Relaxed structures from a DFT study of an O vacancy near the interface of amorphous Al2O3 on amorphous In3GaZn2O8

They can include metastable forms and reference structures, such as a clean host or a free molecule. Learned potentials proposed many of the starting structures, and made any amorphous part.

A periodic cell (Al104Ga20In60O315Zn40), relaxed in HSE06:
539
Lattice="11 11 0 -11 11 0 0 0 26.1985" pbc="T T T"
O -3.458 9.467 0.241
O 7.543 9.46 0.245
O 0.333 10.07 0.204
O 0.33 21.043 0.204
In -2.75 3.519 0.396
In -2.758 14.527 0.389
O -5.458 7.179 0.615
O 5.521 7.174 0.58
In 2.582 14.761 0.649
In 2.584 3.746 0.657
Zn -4.066 11.227 0.805
Zn 6.936 11.221 0.812
Zn -7.393 11.337 0.782
Zn 3.589 11.345 0.763
O -1.748 5.165 1.024
Ga -5.253 5.296 1.046
O -1.765 16.174 1.015
Ga -5.262 16.298 1.037
In 3.462 7.468 1.096
O 1.312 7.717 1.134
In -1.616 9.096 1.085
O -5 14.195 1.131
O 5.985 14.196 1.137
In 3.475 18.464 1.101
O 1.321 18.699 1.14
In -1.611 20.084 1.075
O 3.869 5.221 1.413
In 0.108 6.01 1.421
O 3.873 16.224 1.412
In 0.099 17.004 1.406
Zn 0.061 2.417 1.621
Zn 0.058 13.415 1.604
O -1.811 2.258 1.713
O 3.267 9.678 1.741
O -1.814 13.266 1.705
O -7.728 9.668 1.753
O -7.695 13.035 1.92
O 3.291 13.04 1.909
Zn -9.665 9.703 1.953
Zn 1.331 9.721 1.954
O 1.057 3.973 2.277
O 1.044 14.986 2.259
O -1.532 7.489 2.398
O -5.137 11.137 2.428
O 5.858 11.128 2.43
O -1.538 18.488 2.401
O -2.141 10.506 2.578
O 8.859 10.498 2.571
O -10.129 11.792 2.571
O 0.863 11.802 2.575
O -4.462 5.669 2.748
Zn -2.524 5.723 2.723
O -4.474 16.678 2.741
Zn -2.534 16.729 2.719
In -5.633 13.134 2.772
In 5.355 13.126 2.771
O 3.919 7.269 3.145
O -7.079 7.264 3.155
Zn 4.13 5.173 3.418
Zn 4.13 16.176 3.42
Zn -2.123 2.711 3.545
Ga -0.674 11.093 3.509
Ga 10.328 11.087 3.494
Ga -8.648 12.538 3.48
Ga 2.347 12.547 3.477
Zn -2.121 13.713 3.539
O 0.577 6.502 3.606
In -6.743 9.442 3.592
O 0.249 9.445 3.632
In 4.26 9.449 3.576
O 0.569 17.502 3.608
O 0.249 20.439 3.632
O 7.16 12.963 3.946
O -1.553 4.494 4.025
O -3.834 12.966 3.954
O -1.561 15.5 4.02
Ga -0.794 7.734 4.109
Ga -0.8 18.732 4.111
O -4.862 8.941 4.193
O 6.134 8.937 4.194
In -3.743 10.711 4.162
In 7.257 10.705 4.158
O -6.259 14.508 4.175
O 4.736 14.509 4.171
In 0.655 4.436 4.314
Zn 2.322 7.101 4.295
O -7.474 11.346 4.295
O 3.528 11.355 4.279
In 0.647 15.438 4.308
Zn 2.315 18.1 4.292
O -0.967 1.47 4.614
In -4.565 6.911 4.573
In 6.426 6.909 4.58
O -0.964 12.485 4.62
O 2.676 5.267 4.833
O 2.666 16.266 4.825
O 1.772 2.58 4.885
O 1.768 13.587 4.886
O -2.458 7.15 4.991
O -2.465 18.144 4.995
O -8.07 8.697 5.231
O 2.936 8.704 5.22
Zn 1.18 9.494 5.389
Zn 1.173 20.488 5.393
O -2.182 10.189 5.599
O 8.807 10.175 5.6
In -4.692 13.892 5.62
In 6.306 13.893 5.611
O -4.139 5.005 5.668
O -4.149 16.006 5.68
O -0.167 8.108 5.886
O -0.176 19.105 5.891
O -4.653 11.51 6
Zn 4.323 11.517 6.039
O 6.345 11.509 5.992
In -2.037 4.981 6.059
Zn -6.675 11.523 6.054
In -2.045 15.989 6.054
In 3.109 3.892 6.233
In 3.108 14.902 6.229
O 0.114 4.872 6.284
O 5.162 6.949 6.266
O -5.834 6.95 6.251
O 0.104 15.87 6.282
Zn 1.156 1.597 6.524
In -1.848 12.062 6.496
In 9.146 12.052 6.488
Zn 1.159 12.613 6.537
O -6.484 13.408 6.618
O 4.507 13.403 6.601
O -2.896 2.956 6.748
In -2.125 8.417 6.829
O -2.892 13.963 6.759
In -2.134 19.413 6.835
O -9.853 10.663 6.874
O 1.15 10.676 6.866
Zn 0.364 6.59 7.065
In -7.111 8.258 7.118
In 3.884 8.263 7.115
Zn 0.364 17.587 7.064
Zn -5.135 5.488 7.299
Zn -5.152 16.48 7.313
O -0.413 2.06 7.478
O -0.408 13.058 7.503
O -1.66 6.423 7.634
O -6.682 10.287 7.595
O 4.317 10.285 7.578
O -1.664 17.425 7.637
O 2.12 2.822 7.752
O 2.115 13.853 7.765
O 1.776 7.786 7.854
O 1.77 18.771 7.869
O -3.824 8.756 7.963
O 7.174 8.755 7.986
In -4.561 10.771 8.008
In 6.432 10.768 7.999
O 4.154 4.727 8.081
O 4.164 15.731 8.054
Ga 0.918 9.492 8.222
Ga 0.923 20.482 8.233
O -2.643 11.58 8.414
O 8.355 11.565 8.401
In -7.007 13.546 8.714
In 4.009 13.542 8.689
O -0.831 9.156 8.775
O -0.827 20.156 8.799
O -4.186 4.837 8.906
O -5.051 12.73 8.94
O 5.955 12.731 8.93
In -3.235 13.797 8.86
In 7.771 13.788 8.851
O -4.194 15.835 8.922
In 0.355 3.007 9.108
In 0.35 14.053 9.11
Zn -2.371 5.6 9.247
O -6.615 8.017 9.203
O 4.364 8.042 9.222
Zn -2.391 16.618 9.246
O -1.577 3.843 9.712
O -1.583 14.87 9.732
Zn 2.212 7.527 9.803
O -9.171 9.643 9.839
O 1.801 9.661 9.842
In 3.939 10.085 9.845
Zn 2.223 18.526 9.82
In -4.453 8.149 9.858
In 6.536 8.173 9.887
In -7.035 10.084 9.851
O 3.286 12.026 9.895
In 4.77 5.248 10.046
O -7.699 12.038 9.962
In 4.772 16.256 10.014
O -4.926 10.175 10.173
O 6.039 10.201 10.166
In -1.745 11.129 10.211
In 9.267 11.102 10.191
O -0.104 1.294 10.313
Ga -0.891 8.085 10.327
O -0.13 12.349 10.347
O 1.79 3.787 10.37
O -2.528 7.21 10.4
O 1.737 14.888 10.394
O -2.533 18.217 10.409
Ga -0.892 19.085 10.353
O 0.465 6.923 10.604
Zn 1.549 11.511 10.62
Zn -9.443 11.459 10.665
O -6.423 14.292 10.722
O 4.56 14.299 10.683
O 0.476 17.951 10.668
Zn 5.929 12.608 10.919
Zn -5.072 12.668 10.934
O -3.045 12.72 10.908
O 7.957 12.679 10.889
O 3.155 6.356 11.023
O 3.163 17.359 11.043
O -5.025 6.517 11.125
O 5.958 6.543 11.139
O -1.195 9.538 11.518
O -1.185 20.535 11.536
Ga -8.053 13.872 11.597
Ga 2.935 13.979 11.563
In 1.361 5.353 11.816
In -1.814 2.969 11.894
In -1.785 14.01 11.89
In 1.336 16.407 11.9
O -7.294 9.541 12.023
Zn -3.171 6.43 12.148
O 3.614 9.568 12.113
Zn -3.197 17.441 12.148
O 2.105 12.495 12.232
In -6.547 7.487 12.285
In 4.395 7.578 12.261
O -8.899 12.382 12.303
O -0.155 3.951 12.414
O -0.174 15.012 12.511
O -3.057 4.569 12.614
O -4.801 8.544 12.717
O 6.173 8.601 12.697
O -5.678 12.236 12.696
O 5.341 12.245 12.703
O -3.018 15.598 12.68
Zn -5.502 10.343 12.813
O 2.834 4.183 12.86
Zn 5.425 10.359 12.869
O 2.898 15.271 12.852
O -0.97 1.404 13.308
Ga -1.097 8.99 13.302
O -0.985 12.431 13.331
Ga -1.099 19.979 13.316
O -2.326 7.619 13.507
O -2.348 18.611 13.501
Ga 0.85 1.48 13.606
In 2.153 9.974 13.579
Ga 0.858 12.34 13.57
In -8.557 9.435 13.666
O 0.631 8.46 13.759
O 0.599 19.367 13.762
O 0.77 5.747 13.914
O 3.662 7.004 14.029
O 3.403 18.523 14.02
Al -0.052 4.238 14.132
Zn 3.933 5 14.133
O 0.864 16.648 14.078
Ga -5.201 13.111 14.205
Ga 5.924 13.052 14.216
O -5.396 14.966 14.216
Al 0.008 15.147 14.245
Al -3.457 4.23 14.298
O 5.699 14.892 14.269
Al -3.594 15.222 14.286
Zn 3.887 15.513 14.373
O -3.368 13.449 14.475
O 7.728 13.423 14.454
In -3.914 8.491 14.596
In 7.082 8.507 14.58
O -9.645 10.972 14.555
O -4.663 10.437 14.681
O 6.342 10.454 14.701
O 0.994 13.768 14.744
O 0.918 2.914 14.758
O 9.425 9.946 14.835
O -1.499 9.982 14.844
Al 0.744 7.119 14.92
O -1.567 4.507 15.011
Al 0.729 18.082 14.99
In -1.887 12.128 15.219
In 9.164 12.093 15.218
O -1.428 15.381 15.289
O -3.718 5.714 15.373
O -3.677 16.634 15.428
O 2.986 9.28 15.493
O -7.958 9.377 15.734
Al 3.661 7.522 15.796
O -0.793 7.259 15.859
Al -7.375 7.629 15.869
O -5.794 12.582 15.915
O 5.287 12.572 15.942
O 4.055 16.763 15.923
O -0.817 18.246 15.888
Al -2.018 5.959 15.958
O 5.632 7.635 15.954
O -5.385 7.681 15.964
Al -2.002 16.927 16.036
O 4.069 5.703 16.117
O 1.932 6.819 16.152
O 1.921 17.868 16.238
Al -1.225 8.96 16.29
Al -9.199 10.529 16.262
Al -4.878 11.078 16.279
Al 6.174 11.061 16.316
O 3.039 14.491 16.297
Al -1.251 19.966 16.308
O 2.939 3.486 16.416
Al -5.226 5.861 16.417
Al 1.225 2.658 16.519
Al 5.786 5.808 16.466
Al 1.996 10.312 16.496
Al 1.282 13.57 16.527
O -2.918 8.505 16.615
O 8.066 8.486 16.616
O -0.627 2.069 16.699
Al 2.396 5.159 16.749
O -0.568 13.006 16.71
Al 2.391 16.166 16.69
O -3.197 11.423 16.769
O 7.848 11.406 16.802
O 2.105 12.013 16.755
O 0.355 9.654 16.944
O -9.003 12.128 16.912
O 0.278 20.713 16.934
Al -6.494 13.874 16.969
Al 4.573 13.864 16.962
O 0.697 15.292 17.002
O 0.605 4.312 17.097
O 5.744 15.189 17.245
Al -1.177 14.603 17.27
O -5.228 15.124 17.265
Al -1.212 3.58 17.43
O 5.492 9.826 17.383
O -5.51 9.862 17.4
O -2.113 5.157 17.535
Al -4.457 8.297 17.492
Al 6.549 8.255 17.486
O -2.081 16.179 17.644
O -2.898 13.88 17.797
O -7.157 7.757 17.863
O 3.818 7.754 17.87
O 8.037 13.887 17.859
O -4.372 6.427 17.974
O -4.373 17.403 17.987
Al -3.727 4.461 18.126
Al -3.705 15.41 18.141
O 2.658 10.193 18.204
O -8.421 10.264 18.235
Al -6.927 9.411 18.339
Al -3.076 12.235 18.327
Al 4.166 9.351 18.417
Al 7.924 12.229 18.358
O 4.222 12.997 18.442
O 2.553 16.295 18.441
O 2.501 5.32 18.502
O -6.798 13.002 18.457
Al 0.79 9.584 18.721
Al -8.472 12.141 18.722
Al 2.58 12.1 18.702
O 1.466 13.53 18.668
Al 0.826 20.631 18.672
O 1.415 2.578 18.863
Al 2.684 17.963 18.929
Al 2.704 6.966 18.988
Al 1.096 15.361 19.036
Al 1.066 4.377 19.101
O -0.73 14.498 19.119
O -0.82 3.497 19.227
O 1.311 7.993 19.204
O 6.788 8.546 19.25
O -4.184 8.569 19.248
O -4.514 11.636 19.176
O 6.473 11.594 19.171
O 1.315 19.013 19.157
O -0.871 9.096 19.293
O -1.654 11.87 19.33
O -0.858 20.104 19.271
O 9.323 11.895 19.388
Al -0.096 12.839 19.439
O 0.06 16.77 19.432
O -0.001 5.762 19.478
O 0.836 11.201 19.501
Al -0.121 1.86 19.573
O -10.236 11.206 19.584
Al -3.81 6.835 19.698
Al -3.795 17.811 19.7
O -3.517 4.763 19.882
Al -0.37 7.435 19.946
O -3.512 15.733 19.885
Al -1.557 16.048 19.876
Al -0.345 18.45 19.896
Al -1.596 5.049 19.989
Al 5.086 12.542 19.971
Al -5.935 12.561 19.971
O -2.081 17.816 20.008
O -2.106 6.826 20.067
O -6.489 9.385 20.134
O 4.535 9.364 20.18
Al -4.647 10.02 20.286
Al 6.384 10.002 20.315
Al -1.56 10.368 20.266
Al 9.487 10.363 20.272
O -7.673 11.908 20.416
O 3.364 11.862 20.383
O 3.409 17.796 20.529
O 3.433 6.799 20.583
O 1.801 4.341 20.937
O -5.093 6.417 20.871
O 5.93 6.403 20.887
O 1.842 15.288 20.852
O -5.11 13.85 20.978
O 5.898 13.853 20.965
O -3.058 10.241 21.075
O 7.976 10.216 21.076
O 0.466 12.911 21.185
O 0.423 1.902 21.313
Al -6.208 7.789 21.284
Al 4.832 7.769 21.346
Al -4.87 15.645 21.324
Al 6.115 15.663 21.322
Al 0.947 11.21 21.446
O -5.456 11.387 21.38
O 5.571 11.385 21.397
O 2.054 9.836 21.532
Al -7.224 10.511 21.476
Al 3.78 10.476 21.502
Al -10.056 11.19 21.472
O -8.93 9.83 21.561
O -1.183 15.65 21.581
Al 2.919 16.496 21.602
O 0.123 18.448 21.612
O -1.185 4.647 21.661
Al 2.923 5.511 21.668
O 0.125 7.446 21.65
O -0.599 10.431 21.714
O 10.403 10.406 21.753
O -4.867 8.812 21.955
O 6.17 8.808 21.983
Al 1.348 3.109 22.108
Al 1.349 14.103 22.055
O 4.335 4.578 22.226
O 4.343 15.596 22.197
Al -4.508 12.691 22.306
Al 6.491 12.711 22.305
Al 1.676 8.176 22.399
Al 1.677 19.149 22.382
Al 0.095 5.764 22.545
Al 0.07 16.765 22.478
O -7.407 8.246 22.585
O 3.606 8.33 22.589
Al -3.488 9.593 22.655
Al 7.553 9.596 22.669
O -2.849 13.304 22.682
O 8.147 13.305 22.704
O -3.845 4.865 22.837
O 1.872 6.337 22.821
O -3.836 15.86 22.832
O 1.847 17.281 22.76
Al -2.207 4.103 22.997
O -8.272 13.407 23.027
O 2.743 13.445 22.993
Al -2.185 15.126 22.953
O -7.044 10.916 23.292
O 3.961 10.946 23.29
O 0.586 15.032 23.297
O 0.627 4.066 23.354
Al -0.588 10.01 23.41
O 1.001 11.459 23.393
Al -0.558 20.999 23.445
O -2.056 8.915 23.451
O -10.009 11.393 23.457
Al -6.883 14.387 23.517
Al 4.124 14.424 23.51
O -2.037 19.909 23.483
O -4.009 11.092 23.554
O 7.02 11.099 23.576
O -5.439 13.38 23.689
O 5.561 13.398 23.688
O -1.228 16.887 23.725
O -1.206 5.905 23.78
O 0.718 8.844 23.859
Al -8.377 11.846 23.89
Al 2.627 11.891 23.864
O 0.719 19.782 23.86
O 4.99 6.484 24.023
O -6.032 6.425 24.108
Al -4.479 5.769 24.242
Al -6.891 7.896 24.213
Al 4.108 7.933 24.217
Al -4.482 16.775 24.223
Al -5.615 10.805 24.341
Al 5.392 10.823 24.342
Al -2.456 12.544 24.255
Al 8.513 12.493 24.264
Al -1.791 7.399 24.408
Al -1.781 18.377 24.407
O -1.184 11.332 24.54
O -1.674 3.364 24.611
O 9.807 11.319 24.575
O -1.678 14.366 24.588
O -3.486 7.133 24.827
O -5.651 9.099 24.804
O 5.35 9.122 24.814
O -3.479 18.124 24.831
Al 0.062 14.82 24.943
Al 0.058 3.831 24.98
O 2.78 8.054 25.346
Al 0.511 11.592 25.342
O -7.007 14.382 25.301
O 3.989 14.392 25.293
Al 0.51 0.588 25.369
O 2.788 19.036 25.352
O 2.325 11.608 25.532
O -4.41 4.632 25.593
Al 0.977 8.422 25.622
O -8.67 11.6 25.566
O -3.553 12.794 25.639
Al -5.331 13.574 25.587
Al 5.664 13.581 25.594
O -4.436 15.638 25.578
Al 0.987 19.388 25.622
O 7.438 12.789 25.655
O -0.781 7.8 25.785
Al -4.491 8.218 25.816
Al 6.511 8.218 25.807
O -5.826 11.755 25.829
O 5.165 11.768 25.828
O 0.424 13.306 25.841
O -0.77 18.753 25.793
O 0.434 2.308 25.86
O 1.013 4.921 25.986
O 1.005 15.915 25.954
